Relaxed point defects in Ag2MgSnTe4 (I-42m)

Each is one defect in a periodic cell, named by the atoms that it adds and removes. Nearby atoms may have rearranged, and its site needn't be the most stable one. Unless it was free, the lattice is the bulk crystal's, which may come from another functional.

One Te vacancy (Ag12Mg6Sn6Te23, charge +2), relaxed in r2SCAN+rVV10:
47
Lattice="3.1979 -9.5938 -6.4649 3.1979 9.5938 -6.4649 9.5938 -3.1979 6.4649" pbc="T T T"
Ag 6.376 -3.186 -9.567
Te 7.983 -4.85 -8.132
Te 4.696 -1.63 -8.11
Te 11.072 -1.618 -8.144
Te 4.86 4.656 -8.079
Sn 12.759 -0.073 -6.568
Sn 6.349 -6.435 -6.542
Mg 9.674 -3.39 -6.467
Mg 3.303 3.091 -6.332
Sn 5.854 -0.865 -5.709
Te 4.942 -4.637 -4.914
Te 14.369 -1.602 -4.873
Te 8.402 -1.393 -4.918
Te 11.252 1.551 -4.865
Te 4.767 7.866 -4.866
Te 8.046 -7.825 -4.839
Te 11.344 -4.853 -4.777
Te 7.92 4.726 -4.831
Te 4.893 1.472 -4.637
Ag 6.77 -9.904 -3.792
Ag 2.926 -5.951 -3.773
Ag 6.429 -2.716 -3.452
Ag 9.558 -6.206 -3.164
Ag 12.787 -3.118 -3.22
Ag 2.958 0.069 -3.235
Ag 12.842 3.089 -3.169
Ag 9.487 6.323 -3.189
Ag 6.461 3.147 -3.112
Ag 9.739 0.154 -3.038
Te 11.047 -8.039 -1.772
Te 7.926 -4.492 -1.8
Te 4.676 -1.516 -1.683
Te 1.429 1.673 -1.651
Te 11.179 4.729 -1.691
Te 11.268 -1.562 -1.578
Te 8.024 1.589 -1.537
Mg 12.634 -6.505 -0.095
Sn 3.218 -3.251 -0.062
Sn 9.603 -3.115 -0.01
Sn 9.701 3.132 0.04
Mg 12.778 6.331 -0.025
Mg 6.362 -0.018 0.052
Mg 6.86 -5.932 0.285
Te 11.104 -4.827 1.597
Te 7.934 -1.683 1.683
Te 11.288 1.582 1.699
Ag 9.519 0.046 3.094

One Te vacancy (Ag12Mg6Sn6Te23, charge -2), loosely relaxed in r2SCAN+rVV10:
47
Lattice="3.1979 -9.5938 -6.4649 3.1979 9.5938 -6.4649 9.5938 -3.1979 6.4649" pbc="T T T"
Ag 6.231 -3.167 -9.557
Te 7.998 -4.828 -8.196
Te 11.149 -1.661 -8.215
Te 4.795 4.85 -8.213
Te 4.707 -1.628 -7.875
Sn 6.677 0.257 -6.825
Sn 6.414 -6.387 -6.504
Mg 9.517 -3.165 -6.504
Mg 3.349 3.254 -6.429
Sn 12.62 -0.065 -6.207
Sn 6.38 6.275 -6.195
Te 10.57 1.834 -5.185
Te 8.19 4.185 -5.153
Te 11.173 -4.792 -4.853
Te 7.931 -1.57 -4.884
Te 4.811 1.462 -4.897
Te 4.974 -4.733 -4.763
Te 14.523 -1.846 -4.847
Te 4.503 8.049 -4.819
Te 8.04 -7.852 -4.739
Ag 6.635 -9.911 -3.731
Ag 2.924 -6.115 -3.709
Ag 3.18 -0.117 -3.31
Ag 9.545 0.06 -3.303
Ag 12.423 2.816 -3.34
Ag 6.396 3.105 -3.296
Ag 9.219 6.045 -3.336
Ag 12.867 -3.321 -3.199
Ag 9.721 -6.33 -3.03
Ag 6.49 -3.049 -3.034
Te 11.412 -1.364 -1.847
Te 1.659 1.632 -1.739
Te 11.097 4.708 -1.699
Te 7.905 1.492 -1.575
Te 11.13 -8.139 -1.514
Te 8.129 -4.662 -1.488
Te 4.682 -1.628 -1.525
Sn 9.864 -2.946 -0.208
Sn 9.51 3.121 0.01
Mg 12.715 -6.49 0.086
Mg 6.303 -0.081 0.113
Mg 7.801 -4.969 1.344
Te 11.146 1.571 1.648
Te 10.962 -4.801 1.651
Te 7.998 -1.827 1.651
Ag 9.484 -0.037 3.206
Mg 9.618 -3.202 6.269

One Te vacancy (Ag12Mg6Sn6Te23, charge +1, atomic moments summing to 0.6 μB), relaxed in r2SCAN+rVV10:
47
Lattice="3.1979 -9.5938 -6.4649 3.1979 9.5938 -6.4649 9.5938 -3.1979 6.4649" pbc="T T T"
Ag 6.365 -3.208 -9.609
Te 4.693 -1.607 -8.198
Te 7.951 -4.833 -8.115
Te 11.076 -1.643 -8.129
Te 4.883 4.682 -8.09
Sn 12.745 -0.067 -6.569
Sn 6.345 -6.446 -6.535
Mg 9.532 -3.295 -6.427
Mg 3.258 3.141 -6.367
Sn 5.473 -0.991 -5.531
Te 8.201 -1.363 -4.975
Te 11.271 -4.803 -4.853
Te 4.958 -4.641 -4.916
Te 14.355 -1.608 -4.888
Te 4.761 7.87 -4.868
Te 8.042 -7.838 -4.821
Te 11.268 1.516 -4.803
Te 4.924 1.647 -4.753
Te 7.917 4.755 -4.793
Ag 6.779 -9.928 -3.768
Ag 2.905 -5.933 -3.817
Ag 12.749 -3.131 -3.263
Ag 6.509 -2.834 -3.3
Ag 3.137 0.124 -3.279
Ag 9.615 -6.231 -3.186
Ag 9.53 6.343 -3.189
Ag 9.65 0.042 -3.112
Ag 6.448 3.175 -3.062
Te 11.074 -8.063 -1.762
Te 8.001 -4.597 -1.704
Te 1.487 1.617 -1.67
Te 11.2 4.717 -1.704
Te 11.261 -1.556 -1.605
Te 4.74 -1.51 -1.633
Te 8.03 1.571 -1.571
Mg 12.709 -6.476 -0.172
Sn 3.234 -3.23 -0.056
Sn 9.672 -3.136 0.001
Sn 9.649 3.161 0.012
Mg 12.777 6.337 -0.032
Mg 6.402 0.001 0.079
Mg 6.894 -5.932 0.411
Te 11.212 -4.817 1.607
Te 7.989 -1.691 1.675
Te 11.235 1.607 1.66
Ag 9.563 0.02 3.128
Ag 9.699 -6.478 3.251

One Te vacancy (Ag12Mg6Sn6Te23, charge -1, atomic moments summing to 0.6 μB), loosely relaxed in r2SCAN+rVV10:
47
Lattice="3.1979 -9.5938 -6.4649 3.1979 9.5938 -6.4649 9.5938 -3.1979 6.4649" pbc="T T T"
Ag 6.225 -3.219 -9.546
Te 7.98 -4.833 -8.158
Te 11.1 -1.607 -8.191
Te 4.813 4.773 -8.17
Te 4.777 -1.559 -7.943
Sn 6.723 0.303 -6.804
Sn 6.388 -6.399 -6.507
Mg 9.512 -3.178 -6.465
Mg 3.2 -3.203 -6.415
Sn 12.728 0.005 -6.447
Mg 3.317 3.205 -6.38
Sn 6.429 6.337 -6.405
Te 10.858 1.631 -5.032
Te 7.99 4.425 -4.989
Te 11.181 -4.796 -4.857
Te 14.365 -1.744 -4.861
Te 7.899 -1.589 -4.895
Te 4.806 1.423 -4.892
Te 8.035 -7.859 -4.769
Te 4.954 -4.73 -4.787
Te 4.6 7.886 -4.839
Ag 6.634 -9.913 -3.776
Ag 2.905 -6.094 -3.747
Ag 3.135 -0.083 -3.299
Ag 9.503 -0.046 -3.284
Ag 12.561 2.953 -3.274
Ag 9.316 6.166 -3.269
Ag 12.806 -3.305 -3.176
Ag 6.292 3.05 -3.247
Ag 9.665 -6.303 -3.082
Ag 6.5 -3.108 -3.065
Te 11.344 -1.425 -1.76
Te 1.606 1.591 -1.685
Te 11.116 4.732 -1.664
Te 11.224 -8.032 -1.623
Te 4.752 -1.57 -1.612
Te 7.939 1.519 -1.624
Te 8.071 -4.721 -1.471
Sn 9.799 -3.02 -0.149
Sn 9.521 3.119 0.007
Mg 6.354 -0.038 0.088
Mg 7.606 -5.152 1.294
Te 11.009 -4.826 1.649
Te 7.974 -1.807 1.652
Te 11.145 1.567 1.651
Ag 9.516 -0.08 3.181
Mg 9.604 -3.215 6.404

One Sn vacancy (Ag12Mg6Sn5Te24, charge -4), relaxed in r2SCAN+rVV10:
47
Lattice="3.1979 -9.5938 -6.4649 3.1979 9.5938 -6.4649 9.5938 -3.1979 6.4649" pbc="T T T"
Mg 6.381 0.006 -12.787
Ag 9.539 0.148 -9.593
Ag 6.288 -3.103 -9.535
Te 8.007 -4.796 -8.102
Te 11.171 -1.6 -8.112
Te 4.793 4.776 -8.089
Te 4.976 -1.406 -7.895
Te 7.838 1.44 -7.934
Mg 3.323 -3.062 -6.593
Mg 9.467 3.067 -6.557
Sn 6.386 -6.359 -6.473
Sn 12.797 -0.026 -6.458
Mg 9.485 -3.104 -6.312
Mg 3.293 3.096 -6.293
Te 7.816 -1.444 -5.052
Te 4.951 1.41 -5.04
Te 8.002 -8.006 -4.874
Te 4.79 -4.785 -4.836
Te 11.243 -4.771 -4.828
Te 11.189 1.564 -4.82
Te 7.973 4.793 -4.817
Te 14.356 -1.557 -4.705
Te 4.836 7.974 -4.725
Ag 6.559 -3.143 -3.365
Ag 9.519 -0.196 -3.375
Ag 6.202 3.123 -3.372
Ag 9.589 -6.366 -3.262
Ag 3.27 0.153 -3.333
Ag 12.793 3.181 -3.23
Ag 3.352 -6.439 -3.121
Ag 12.852 -3.309 -3.058
Te 4.782 -1.63 -1.757
Te 8.005 1.609 -1.802
Te 11.189 -7.973 -1.628
Te 7.946 -4.824 -1.618
Te 11.191 -1.559 -1.623
Te 1.582 1.569 -1.603
Te 11.197 4.805 -1.594
Mg 6.4 0.007 -0.135
Sn 3.199 -3.178 -0.01
Sn 9.621 -3.228 -0.046
Sn 9.545 3.145 -0.02
Te 8.008 -1.593 1.588
Te 11.196 -4.785 1.655
Te 11.217 1.653 1.651
Ag 6.396 -3.186 3.225
Ag 9.608 0.016 3.23

One Sn vacancy (Ag12Mg6Sn5Te24, charge -3, atomic moments summing to 0.6 μB), relaxed in r2SCAN+rVV10:
47
Lattice="3.1979 -9.5938 -6.4649 3.1979 9.5938 -6.4649 9.5938 -3.1979 6.4649" pbc="T T T"
Mg 6.389 0.007 -12.797
Ag 6.267 -3.084 -9.565
Te 7.976 -4.786 -8.144
Te 11.175 -1.565 -8.124
Te 4.829 4.768 -8.107
Te 4.97 -1.415 -7.863
Te 7.815 1.408 -7.862
Mg 3.29 -3.088 -6.594
Mg 9.486 3.079 -6.572
Sn 6.387 -6.374 -6.486
Sn 6.391 6.407 -6.451
Mg 9.478 -3.078 -6.38
Sn 12.804 -0.024 -6.444
Mg 3.306 3.085 -6.366
Te 7.809 -1.444 -5.002
Te 4.945 1.416 -4.983
Te 8.003 -7.99 -4.871
Te 4.794 -4.8 -4.851
Te 11.223 -4.75 -4.851
Te 11.192 1.571 -4.822
Te 7.991 4.794 -4.817
Te 14.371 -1.561 -4.704
Te 4.845 7.991 -4.717
Ag 9.524 -0.162 -3.353
Ag 6.243 3.137 -3.351
Ag 9.605 -6.361 -3.267
Ag 6.498 -3.147 -3.339
Ag 3.243 0.113 -3.319
Ag 12.791 3.168 -3.218
Ag 6.33 -9.4 -3.118
Ag 3.397 -6.473 -3.117
Ag 12.866 -3.337 -3.076
Te 8.022 1.627 -1.763
Te 4.764 -1.631 -1.722
Te 11.188 -1.597 -1.655
Te 11.18 -7.992 -1.642
Te 7.954 -4.809 -1.65
Te 1.58 1.572 -1.624
Te 11.204 4.809 -1.603
Mg 6.401 0.007 -0.116
Sn 9.605 -3.231 -0.041
Sn 9.567 3.17 -0.01
Te 11.18 -4.795 1.645
Te 8.008 -1.597 1.592
Te 11.232 1.635 1.633
Ag 6.391 -3.181 3.236
Ag 9.61 0.017 3.216

One interstitial Te atom (Ag12Mg6Sn6Te25, charge -2), relaxed in r2SCAN+rVV10:
49
Lattice="3.1979 -9.5938 -6.4649 3.1979 9.5938 -6.4649 9.5938 -3.1979 6.4649" pbc="T T T"
Ag 9.42 0.093 -9.718
Ag 6.361 3.184 -9.672
Ag 6.748 -3.244 -9.318
Te 4.794 4.99 -8.274
Te 4.865 -1.611 -8.149
Te 11.153 -1.423 -8.139
Te 7.876 1.594 -7.99
Te 8.214 -5.052 -7.923
Mg 9.707 -3.187 -6.58
Sn 6.378 -6.453 -6.39
Mg 15.816 -3.332 -6.368
Sn 12.792 0.045 -6.41
Sn 6.316 -0.066 -6.307
Mg 9.478 3.161 -6.328
Te 4.544 1.651 -4.969
Te 7.993 -1.802 -4.907
Te 4.754 -4.811 -4.828
Te 7.924 4.932 -4.799
Te 4.742 7.929 -4.77
Te 7.989 -7.996 -4.734
Te 14.31 -1.608 -4.743
Te 11.146 1.569 -4.734
Te 12.863 -6.678 -4.567
Te 10.919 -4.471 -4.567
Te 2.396 4.203 -4.277
Ag 6.28 3.165 -3.55
Ag 9.39 -0.068 -3.348
Ag 6.341 -3.213 -3.202
Ag 3.122 0.034 -3.212
Ag 9.476 -6.319 -3.125
Ag 12.751 -3.111 -3.03
Te 7.823 1.621 -1.863
Te 11.161 -8.066 -1.71
Te 4.797 -1.522 -1.652
Te 10.993 4.918 -1.664
Te 11.005 -1.545 -1.633
Te 7.843 -4.807 -1.501
Te 1.541 1.452 -1.426
Sn 10.417 2.219 -0.726
Mg 12.711 0.157 -0.267
Mg 12.792 -6.418 -0.119
Sn 9.53 -3.198 0.014
Sn 3.168 -3.122 -0.049
Mg 6.429 0.125 -0.046
Te 11.204 -4.78 1.565
Te 8.008 -1.509 1.613
Ag 9.437 -6.164 3.17
Ag 6.323 -3.002 3.184
Ag 9.705 -0.137 3.269

One interstitial Te atom (Ag12Mg6Sn6Te25, charge -1, atomic moments summing to 0.6 μB), loosely relaxed in r2SCAN+rVV10:
49
Lattice="3.1979 -9.5938 -6.4649 3.1979 9.5938 -6.4649 9.5938 -3.1979 6.4649" pbc="T T T"
Ag 9.451 0.048 -9.735
Ag 6.307 3.15 -9.695
Ag 6.569 -3.236 -9.514
Te 4.785 4.975 -8.285
Te 4.845 -1.602 -8.1
Te 11.127 -1.504 -8.147
Te 7.905 1.598 -8.057
Te 8.097 -4.921 -7.966
Mg 9.668 -3.194 -6.496
Sn 6.362 -6.434 -6.405
Sn 6.399 -0.063 -6.37
Sn 12.715 -0.016 -6.406
Mg 9.478 3.171 -6.352
Te 4.702 1.61 -4.954
Te 7.97 -7.989 -4.757
Te 4.75 -4.835 -4.796
Te 8.015 -1.707 -4.839
Te 14.28 -1.648 -4.778
Te 7.918 4.921 -4.807
Te 4.745 7.93 -4.824
Te 11.146 1.583 -4.746
Te 10.926 -4.682 -4.613
Te 13.063 -6.668 -4.546
Te 2.373 4.045 -4.251
Ag 6.302 3.209 -3.426
Ag 6.327 -3.187 -3.243
Ag 9.396 0.032 -3.229
Ag 3.163 0.079 -3.222
Ag 12.717 -3.219 -3.132
Ag 9.398 -6.353 -3.045
Te 11.053 -1.584 -1.684
Te 4.784 -1.52 -1.661
Te 7.859 1.724 -1.71
Te 10.971 4.918 -1.709
Te 11.089 -8.017 -1.59
Te 7.819 -4.744 -1.497
Te 1.537 1.476 -1.46
Sn 10.532 2.216 -0.775
Mg 12.796 0.056 -0.268
Sn 3.178 -3.148 -0.074
Mg 12.791 -6.399 -0.027
Sn 9.547 -3.171 0.011
Mg 6.417 0.099 -0.04
Mg 12.618 6.255 0.038
Te 11.207 -4.727 1.595
Te 8.057 -1.456 1.62
Ag 6.337 -2.979 3.102
Ag 9.453 -6.158 3.156
Ag 9.6 -0.018 3.408

One interstitial Ag atom (Ag13Mg6Sn6Te24, charge +1), relaxed in r2SCAN+rVV10:
49
Lattice="3.1979 -9.5938 -6.4649 3.1979 9.5938 -6.4649 9.5938 -3.1979 6.4649" pbc="T T T"
Ag 6.535 -3.085 -9.498
Te 8.052 -4.839 -8.076
Te 4.764 -1.579 -8.066
Te 11.124 -1.541 -8.101
Te 7.96 1.572 -8.11
Te 4.793 4.802 -8.12
Mg 3.229 -9.543 -6.486
Sn 6.387 -6.42 -6.5
Sn 12.784 -0.015 -6.476
Mg 9.59 3.129 -6.45
Sn 6.389 6.385 -6.479
Mg 9.56 -3.145 -6.412
Sn 6.401 -0.011 -6.445
Mg 3.242 3.203 -6.436
Te 8.055 4.862 -4.851
Te 4.794 7.974 -4.85
Te 7.969 -7.992 -4.837
Te 4.843 -4.823 -4.836
Te 11.159 -4.791 -4.78
Te 14.437 -1.528 -4.833
Te 4.784 1.54 -4.798
Te 11.189 1.524 -4.789
Te 8.011 -1.516 -4.743
Ag 12.923 -3.252 -3.386
Ag 6.331 3.305 -3.434
Ag 6.344 -9.574 -3.284
Ag 6.41 -3.195 -3.273
Ag 12.781 3.159 -3.275
Ag 9.593 -6.448 -3.217
Ag 3.236 -6.349 -3.204
Ag 3.166 0.002 -3.174
Ag 9.503 6.378 -3.06
Ag 9.622 0.015 -3.022
Te 11.193 -8.071 -1.693
Te 7.95 -4.861 -1.698
Te 4.773 -1.642 -1.683
Te 1.556 1.675 -1.726
Te 11.243 4.81 -1.677
Te 11.253 -1.742 -1.616
Te 7.931 1.744 -1.648
Mg 12.774 -6.47 -0.005
Sn 9.582 -3.382 -0.02
Mg 6.334 -0.01 -0.028
Ag 9.615 0.031 0.008
Sn 9.597 3.339 -0.003
Te 7.941 -1.742 1.598
Te 11.216 -4.835 1.677
Te 11.27 1.779 1.658
Ag 9.573 0.02 2.998

One interstitial Sn atom (Ag12Mg6Sn7Te24, charge +1, atomic moments summing to 0.6 μB), loosely relaxed in r2SCAN+rVV10:
49
Lattice="3.1979 -9.5938 -6.4649 3.1979 9.5938 -6.4649 9.5938 -3.1979 6.4649" pbc="T T T"
Ag 6.415 -3.151 -9.662
Ag 9.596 0.103 -9.48
Te 4.467 4.464 -8.31
Te 7.984 -4.77 -8.082
Te 4.824 -1.546 -8.107
Te 7.931 1.698 -8.057
Te 11.218 -1.619 -7.955
Sn 6.158 6.132 -6.758
Sn 6.33 -6.306 -6.464
Mg 3.219 -3.15 -6.46
Mg 3.326 -9.559 -6.426
Sn 6.407 0.012 -6.439
Mg 9.535 -3.246 -6.342
Mg 3.132 3.096 -6.326
Te 7.966 -7.923 -4.856
Te 14.389 -1.65 -4.852
Te 11.159 1.549 -4.876
Te 11.244 -4.835 -4.799
Te 4.793 -4.731 -4.768
Te 7.953 -1.577 -4.766
Te 7.998 4.886 -4.805
Te 4.893 7.932 -4.8
Te 4.873 1.586 -4.741
Ag 3.185 -6.41 -3.331
Ag 9.589 -6.384 -3.232
Ag 12.791 -3.197 -3.23
Ag 9.653 -0.075 -3.235
Ag 3.216 0.026 -3.186
Ag 6.396 3.282 -3.214
Ag 6.35 -3.135 -3.131
Ag 9.782 6.407 -3.024
Te 8.176 1.749 -1.771
Te 11.198 -7.95 -1.65
Te 7.996 -4.783 -1.672
Te 1.613 1.662 -1.66
Te 11.22 -1.623 -1.622
Te 11.387 4.766 -1.607
Te 4.808 -1.514 -1.54
Mg 6.58 0.247 -0.138
Sn 9.686 -9.541 0.038
Mg 6.422 -6.334 0.011
Sn 9.646 -3.256 -0.03
Sn 9.691 3.256 0.002
Te 8.065 -1.55 1.589
Te 11.235 -4.775 1.687
Sn 4.866 -1.577 1.703
Te 11.205 1.658 1.702
Ag 9.586 -6.44 3.092
Ag 9.591 0.052 3.245

Te in place of one Ag atom (Ag11Mg6Sn6Te25, charge +3), relaxed in r2SCAN+rVV10:
48
Lattice="3.1979 -9.5938 -6.4649 3.1979 9.5938 -6.4649 9.5938 -3.1979 6.4649" pbc="T T T"
Ag 6.437 -3.209 -9.688
Te 7.992 -4.801 -8.099
Te 4.831 -1.638 -8.124
Te 11.21 -1.635 -8.072
Te 8.15 1.372 -8.051
Te 4.563 4.965 -8.057
Sn 6.482 -6.522 -6.556
Mg 9.585 -3.226 -6.407
Sn 6.343 -0.094 -6.395
Mg 9.624 3.232 -6.383
Te 4.935 -4.694 -4.944
Te 14.263 -1.689 -4.879
Te 8.069 -7.922 -4.786
Te 11.3 -4.77 -4.823
Te 7.944 -1.655 -4.763
Te 11.155 1.513 -4.762
Te 4.858 1.595 -4.798
Te 7.959 4.8 -4.781
Te 4.844 7.961 -4.785
Ag 6.567 -9.677 -3.344
Te 3.199 -6.331 -3.264
Ag 3.183 0.051 -3.262
Ag 9.69 -6.306 -3.239
Ag 9.514 -0.046 -3.2
Ag 6.398 3.204 -3.185
Ag 6.372 -3.184 -3.083
Ag 12.772 -3.224 -3.1
Te 11.207 -8.028 -1.721
Te 7.995 -4.848 -1.652
Te 1.566 1.635 -1.698
Te 4.727 -1.56 -1.649
Te 11.118 -1.629 -1.643
Te 7.999 1.613 -1.649
Te 11.167 4.846 -1.625
Sn 9.534 -9.489 -0.081
Mg 12.66 -6.32 -0.072
Sn 3.248 -3.176 0.035
Sn 9.533 -3.217 -0.007
Mg 0.123 -0.062 -0.033
Mg 6.409 -0.004 0.009
Sn 9.613 3.177 -0.022
Mg 12.71 -0.129 0.061
Te 11.167 -4.739 1.641
Te 8.004 -1.61 1.644
Te 11.24 1.651 1.631
Ag 9.45 -6.274 3.102
Ag 9.627 0.026 3.121
Ag 6.394 -3.177 3.2

Te in place of one Ag atom (Ag11Mg6Sn6Te25, charge +1), loosely relaxed in r2SCAN+rVV10:
48
Lattice="3.1979 -9.5938 -6.4649 3.1979 9.5938 -6.4649 9.5938 -3.1979 6.4649" pbc="T T T"
Ag 6.368 -3.196 -9.648
Te 11.143 -1.706 -8.185
Te 4.666 -1.629 -8.179
Te 7.939 -4.862 -8.143
Te 4.748 4.825 -8.013
Te 8.258 1.168 -7.753
Sn 6.33 -6.474 -6.559
Sn 12.669 -0.042 -6.554
Mg 9.549 -3.268 -6.472
Mg 15.813 -3.097 -6.442
Sn 6.25 -0.243 -6.37
Sn 6.345 6.508 -6.358
Mg 9.531 3.287 -6.347
Te 4.913 -4.614 -5.002
Te 11.296 -4.769 -4.86
Te 14.463 -1.238 -4.851
Te 7.976 -7.904 -4.839
Te 8.027 -1.629 -4.752
Te 4.844 1.571 -4.814
Te 11.2 1.589 -4.825
Te 4.657 8.059 -4.809
Te 7.916 4.894 -4.737
Ag 12.994 -3.075 -3.485
Ag 6.477 -9.667 -3.408
Ag 9.604 -6.265 -3.31
Ag 9.667 -0.005 -3.202
Ag 3.167 0.055 -3.247
Ag 6.419 3.168 -3.202
Ag 6.42 -3.128 -3.121
Te 3.935 -6.051 -2.506
Te 11.034 -8.056 -1.782
Te 11.197 -1.742 -1.737
Te 7.995 1.544 -1.661
Te 1.49 1.582 -1.705
Te 11.251 4.692 -1.657
Te 7.945 -4.845 -1.635
Te 4.701 -1.587 -1.644
Mg 12.573 -6.453 -0.125
Sn 9.556 -3.234 -0.049
Mg 12.679 -0.177 0.019
Mg 6.353 -0.011 0.013
Sn 9.585 3.146 -0.041
Te 11.197 -4.756 1.608
Te 8.012 -1.623 1.606
Te 11.221 1.61 1.605
Ag 9.648 -6.424 3.123
Ag 9.582 0.042 3.154
Ag 6.518 -3.228 3.266

Te in place of one Mg atom (Ag12Mg5Sn6Te25, charge +2), loosely relaxed in r2SCAN+rVV10:
48
Lattice="3.1979 -9.5938 -6.4649 3.1979 9.5938 -6.4649 9.5938 -3.1979 6.4649" pbc="T T T"
Ag 6.425 -3.187 -9.613
Ag 9.616 0.023 -9.609
Ag 6.39 3.199 -9.648
Te 7.993 -4.844 -8.105
Te 4.798 -1.597 -8.101
Te 11.213 -1.626 -8.098
Te 7.974 1.597 -8.081
Te 4.776 4.834 -8.13
Mg 3.197 -3.213 -6.463
Sn 6.387 -0.014 -6.455
Mg 3.205 3.196 -6.457
Te 3.225 -9.578 -6.44
Sn 6.414 -6.375 -6.405
Mg 9.568 -3.197 -6.439
Te 7.975 -7.999 -4.801
Te 4.782 -4.832 -4.8
Te 11.189 -4.814 -4.802
Te 7.962 -1.593 -4.808
Te 4.825 1.602 -4.816
Te 11.173 1.568 -4.799
Te 7.982 4.793 -4.786
Te 14.211 -1.496 -4.669
Te 4.98 7.853 -4.691
Ag 3.238 -0.052 -3.313
Ag 9.587 -6.407 -3.225
Ag 6.39 -3.217 -3.245
Ag 9.558 -0.014 -3.24
Ag 6.403 3.178 -3.227
Ag 12.725 -3.248 -3.15
Te 1.69 1.669 -1.818
Te 11.081 4.723 -1.772
Te 11.195 -8.014 -1.668
Te 7.995 -4.798 -1.669
Te 4.807 -1.598 -1.673
Te 11.171 -1.571 -1.652
Te 8.023 1.619 -1.669
Sn 9.544 -9.536 -0.051
Sn 3.284 -3.264 -0.077
Mg 6.409 -6.382 0.009
Sn 9.6 -3.215 -0.047
Mg 6.395 0.02 -0.01
Sn 9.55 3.152 0.067
Te 11.174 -4.789 1.614
Te 8.029 -1.6 1.589
Te 11.238 1.653 1.672
Ag 6.397 -3.138 3.149
Ag 9.572 0.035 3.15
Ag 9.59 -6.399 3.158

Te in place of one Mg atom (Ag12Mg5Sn6Te25, charge +1, atomic moments summing to 0.6 μB), loosely relaxed in r2SCAN+rVV10:
48
Lattice="3.1979 -9.5938 -6.4649 3.1979 9.5938 -6.4649 9.5938 -3.1979 6.4649" pbc="T T T"
Ag 6.392 -3.198 -9.687
Ag 9.602 -0.001 -9.658
Ag 6.375 3.197 -9.696
Te 8.069 -4.748 -8.154
Te 4.794 -1.61 -8.117
Te 11.225 -1.591 -8.136
Te 7.955 1.579 -8.139
Te 4.763 4.786 -8.144
Sn 6.519 -6.292 -6.452
Sn 6.388 -0.017 -6.481
Sn 6.461 6.251 -6.524
Mg 3.199 -3.2 -6.448
Mg 9.629 -3.154 -6.448
Te 3.559 -9.188 -6.228
Te 7.968 -7.981 -4.803
Te 4.805 -4.844 -4.827
Te 11.189 -4.837 -4.834
Te 7.964 -1.593 -4.829
Te 4.809 1.577 -4.832
Te 11.117 1.629 -4.796
Te 8.016 4.747 -4.787
Te 14.13 -1.432 -4.699
Te 4.993 7.807 -4.742
Ag 6.378 -3.209 -3.259
Ag 3.239 -0.106 -3.327
Ag 9.599 -6.407 -3.225
Ag 12.721 -3.268 -3.187
Ag 9.551 -0.012 -3.235
Ag 6.406 3.149 -3.234
Ag 12.723 3.203 -3.219
Ag 9.619 6.342 -3.211
Te 1.802 1.765 -1.837
Te 7.993 -4.791 -1.681
Te 11.154 -1.607 -1.656
Te 11.187 -8.004 -1.641
Te 4.779 -1.643 -1.641
Te 7.937 1.528 -1.642
Te 11.133 4.734 -1.614
Sn 9.482 -9.491 -0.037
Mg 6.378 -6.391 -0.045
Sn 9.582 -3.222 -0.025
Mg 12.768 -0.018 0.004
Sn 9.528 3.133 -0.019
Mg 6.36 -0.051 0.05
Te 11.132 -4.826 1.637
Te 11.183 1.625 1.642
Te 8.003 -1.662 1.654
Ag 9.535 0.031 3.164

Ag in place of one Te atom (Ag13Mg6Sn6Te23, charge +1), relaxed in r2SCAN+rVV10:
48
Lattice="3.1979 -9.5938 -6.4649 3.1979 9.5938 -6.4649 9.5938 -3.1979 6.4649" pbc="T T T"
Ag 6.247 -3.301 -9.522
Ag 7.115 0.694 -9.513
Te 7.99 -4.862 -8.123
Te 11.174 -1.516 -8.064
Te 4.893 4.822 -8.061
Te 4.7 -1.646 -8.029
Sn 6.562 0.177 -6.869
Sn 6.401 -6.418 -6.467
Mg 9.559 -3.209 -6.46
Mg 3.247 3.207 -6.423
Mg 3.201 -3.212 -6.324
Te 7.881 -1.541 -5.023
Te 4.858 1.465 -4.999
Te 11.169 -4.839 -4.842
Te 14.295 -1.755 -4.778
Te 4.62 7.863 -4.786
Te 8.013 -7.91 -4.739
Te 4.911 -4.816 -4.737
Te 11.189 1.475 -4.72
Te 7.868 4.805 -4.703
Ag 6.543 -9.835 -3.576
Ag 2.988 -6.251 -3.513
Ag 9.406 -0.118 -3.272
Ag 3.246 0.003 -3.31
Ag 6.254 3.032 -3.274
Ag 6.452 -3.058 -3.218
Ag 12.764 3.13 -3.178
Ag 9.526 6.4 -3.171
Ag 9.651 -6.363 -3.102
Ag 12.658 -3.302 -3.106
Te 11.189 -1.498 -1.67
Te 1.65 1.567 -1.653
Te 7.968 1.597 -1.672
Te 11.266 -8.004 -1.606
Te 8.059 -4.668 -1.616
Te 4.83 -1.515 -1.622
Te 11.144 4.76 -1.643
Sn 9.641 -9.544 0.005
Sn 3.283 -3.124 0.008
Sn 9.693 -3.093 0.015
Sn 9.559 3.149 0.003
Mg 6.433 0.043 0.08
Mg 6.964 -5.814 0.614
Te 11.158 1.578 1.639
Te 11.121 -4.782 1.708
Te 7.996 -1.65 1.693
Ag 9.609 -0.048 3.247
Mg 9.588 -3.207 6.419
